Relaxed point defects in Li2TiN2 (Pmma)

Each is one defect in a periodic cell, named by the atoms that it adds and removes. Nearby atoms may have rearranged, and its site needn't be the most stable one. Unless it was free, the lattice is the bulk crystal's, which may come from another functional.

One N vacancy (Li48N47Ti24), relaxed in r2SCAN:
119
Lattice="-6.6377 0 9.6276 0 0 19.2551 13.2753 9.9656 -9.6276" pbc="T T T"
N 6.64 4.984 -4.814
N 9.959 8.306 -4.816
Li 7.042 6.642 -3.573
N 8.297 6.651 -1.963
Li 3.719 3.319 -1.244
Li 6.237 6.647 -1.244
Ti 8.297 8.309 -0.989
N 3.317 4.979 -0.002
N 6.639 4.987 -0.002
N 6.631 8.309 -0.002
N 9.963 8.309 -0.002
Ti 4.978 4.983 0.984
Ti 4.969 8.299 0.987
Li 2.925 3.315 1.236
Li 7.031 6.65 1.236
N 4.975 6.642 1.961
N 1.659 3.301 2.856
N 8.297 6.665 2.856
Li -0.544 0 3.612
Li 3.73 3.327 3.565
Li 3.718 6.641 3.569
Li 6.226 6.639 3.565
Ti 1.659 4.987 3.827
Ti 1.659 1.707 3.855
Ti 8.297 8.259 3.855
N 0.01 1.649 4.795
N 3.317 4.984 4.813
N 6.647 8.317 4.795
N 9.947 8.317 4.795
Ti -1.665 1.665 5.806
Ti 4.978 4.983 5.8
Ti 4.973 8.301 5.806
Li -3.721 0 6.049
Li 0.404 3.33 6.058
Li 2.915 3.33 6.058
Li 2.915 6.642 6.054
Li 7.042 6.635 6.058
N -1.656 0 6.767
N -1.655 3.319 6.773
N 4.983 6.647 6.773
N -4.978 0 7.66
N 1.659 3.325 7.662
N 8.297 6.64 7.662
Li -2.914 0 8.371
Li -0.397 0 8.382
Li -0.397 3.325 8.386
Li 3.716 3.325 8.386
Li 3.719 6.647 8.384
Li 6.24 6.641 8.386
Ti 1.659 1.663 8.632
Ti 1.659 4.987 8.635
Ti 8.297 8.303 8.632
N -3.312 1.657 9.626
N 0.004 1.662 9.626
N 3.317 4.987 9.626
N 6.642 8.304 9.626
N 9.953 8.304 9.626
Ti -1.65 1.666 10.614
Ti 4.978 4.983 10.612
Ti 4.987 8.299 10.614
Li -6.297 0 10.811
Li -3.66 0 10.811
Li 0.403 3.328 10.867
Li 2.916 3.328 10.867
Li 7.04 6.638 10.867
Li 2.925 6.65 10.864
N -1.662 0 11.593
N -1.656 3.323 11.588
N 4.982 6.642 11.588
N 1.659 3.329 12.48
N 8.297 6.636 12.48
Li -2.775 0 13.24
Li -0.36 0 13.188
Li -0.399 3.325 13.197
Li 3.718 3.325 13.197
Li 3.73 6.639 13.192
Li 6.238 6.641 13.197
Ti 1.659 1.666 13.453
Ti 1.659 4.979 13.455
Ti 8.297 8.3 13.453
N -3.329 1.649 14.422
N -0.003 1.66 14.439
N 0.002 4.981 14.441
N 3.317 4.981 14.441
N 6.635 8.306 14.439
Ti -1.654 1.665 15.433
Ti 4.978 4.983 15.427
Ti 4.984 8.301 15.433
Li -6.23 0 15.679
Li -3.726 0 15.679
Li 0.404 3.323 15.682
Li 2.915 3.323 15.682
Li 2.915 6.635 15.686
N -1.663 0 16.395
N -1.664 3.319 16.4
N 4.974 6.647 16.4
N -4.978 0 17.288
N 1.659 3.315 17.292
Li -2.922 0 18.009
Li -0.405 0 17.998
Li -0.4 3.319 18.011
Li 3.716 6.641 18.013
Ti 1.659 1.657 18.266
Ti 1.659 4.978 18.263
N -3.323 1.662 19.253
N -0.007 1.657 19.253
N 0.001 4.979 19.254
Ti -1.668 1.666 20.242
Li -6.231 0 20.489
Li -3.725 0 20.489
Li 0.394 3.315 20.491
Li 2.916 6.638 20.494
N -1.657 0 21.221
N -1.663 3.323 21.216
N -4.978 0 22.109
Li -2.959 0 22.816
Li -0.412 3.327 22.82
N -3.316 1.66 24.066
Li -6.236 0 25.304
